Relaxed structures: InAs0.1875P0.8125/In0.8125Ga0.1875As on InP(001)

Each layer is strained to the substrate's lattice, and an alloy is one quasirandom cell.

A superlattice of the two layers (As29Ga5In43P19), relaxed in r2SCAN:
96
Lattice="8.3226 0 0 0 8.3226 0 0 0 36.285" pbc="T T T"
In 4.176 4.204 0.75
In 4.226 8.284 0.709
In 8.255 8.294 0.68
In 8.306 4.187 0.759
P 2.086 4.199 2.216
P 6.235 4.179 2.24
As 2.075 8.286 2.195
P 6.244 8.305 2.247
In 2.122 2.116 3.691
In 6.203 2.089 3.686
In 6.243 6.232 3.742
In 2.079 6.208 3.782
P 4.167 2.096 5.213
As 8.319 2.095 5.213
P 4.174 6.228 5.234
P 8.309 6.225 5.237
In 4.199 0.005 6.681
In 4.166 4.159 6.729
In 8.283 8.286 6.719
In 8.32 4.195 6.767
P 2.088 4.167 8.225
P 6.235 4.165 8.222
As 2.089 8.32 8.222
P 6.232 8.319 8.221
In 2.077 2.12 9.741
In 6.245 2.086 9.693
In 2.082 6.205 9.75
In 6.239 6.238 9.702
P 4.176 2.096 11.186
P 8.307 2.087 11.201
P 4.175 6.228 11.191
P 8.308 6.237 11.207
In 4.195 8.322 12.633
In 8.287 0.005 12.684
In 4.169 4.164 12.678
In 8.314 4.158 12.691
As 2.108 0.006 14.198
P 2.087 4.158 14.154
P 6.235 4.166 14.155
P 6.213 8.319 14.176
In 6.182 2.096 15.627
In 6.221 6.227 15.648
In 2.144 2.144 15.709
In 2.102 6.182 15.694
P 8.309 6.245 17.106
As 8.291 2.07 17.158
P 4.199 2.193 17.235
P 4.177 6.137 17.186
Ga 4.198 4.191 18.579
In 8.288 4.222 18.626
In 4.183 8.304 18.576
In 8.293 8.254 18.662
As 2.192 4.175 20.002
As 6.132 4.259 20.124
As 2.11 8.315 20.14
As 6.2 8.208 20.241
In 2.127 2.128 21.626
In 6.202 2.108 21.639
In 2.127 6.199 21.649
Ga 6.183 6.195 21.659
As 0.008 2.084 23.138
As 8.224 6.222 23.052
As 4.249 6.142 23.197
As 4.161 2.177 23.264
Ga 4.18 4.172 24.686
In 8.31 4.176 24.676
In 4.175 8.306 24.692
In 8.305 8.294 24.676
As 2.182 4.175 26.127
As 6.146 4.16 26.151
As 2.086 8.317 26.248
As 6.234 0.001 26.274
In 2.126 2.124 27.78
In 6.203 2.124 27.786
In 2.126 6.205 27.774
In 6.2 6.2 27.78
As 8.318 2.099 29.304
As 0.002 6.22 29.278
As 4.175 2.182 29.441
As 4.161 6.147 29.416
In 8.295 8.306 30.844
Ga 4.174 4.182 30.891
In 8.309 4.175 30.88
In 4.181 8.311 30.893
As 2.175 4.161 32.319
As 2.062 0.008 32.395
As 6.15 4.249 32.385
As 6.253 8.227 32.487
In 2.099 2.104 33.932
In 6.225 2.109 33.916
In 2.087 6.226 33.919
Ga 6.227 6.207 33.9
As 4.264 6.232 35.379
As 8.213 6.206 35.367
As 4.169 2.092 35.507
As 8.316 2.111 35.472
